Relaxed surfaces of PbGeO3 (R-3)

Miller indices refer to the conventional cell with roughly a = 5.0 Å, c = 22.4 Å. A slab's termination, or an adsorbate's site, needn't be the most stable one. Unless it was free, the lattice is the bulk crystal's, which may come from another functional.

A (0001) slab (6 Ge, 18 O and 6 Pb atoms), relaxed in r2SCAN+rVV10 with the first 10 atoms held:
30
Lattice="5.0173 0 0 -2.5086 4.3451 0 0 0 32.6991" pbc="T T F"
Pb 0 2.897 14.103
O 1.565 0.187 15.299
O 4.073 1.262 15.299
O 1.888 2.896 15.299
Ge 0 0 16.35
Ge 2.509 1.448 16.35
O 3.453 0.187 17.401
O 0.944 1.261 17.401
O 3.129 2.897 17.401
Pb 0 2.897 18.596
Pb 0 0 7.206
O 1.88 0 8.402
O -0.94 1.628 8.402
O 1.569 2.717 8.402
Ge 2.509 1.448 9.448
Ge 0 2.897 9.447
O 3.129 0 10.495
O 0.944 1.636 10.495
O -1.564 2.709 10.495
Pb 0 0 11.686
Pb 2.509 1.448 21.013
O -0.62 1.448 22.204
O 1.564 3.084 22.204
O -0.944 4.158 22.204
Ge 0 0 23.251
Ge 0 2.897 23.252
O 0.628 1.448 24.298
O -1.569 3.077 24.298
O 0.94 4.165 24.298
Pb 2.509 1.448 25.494
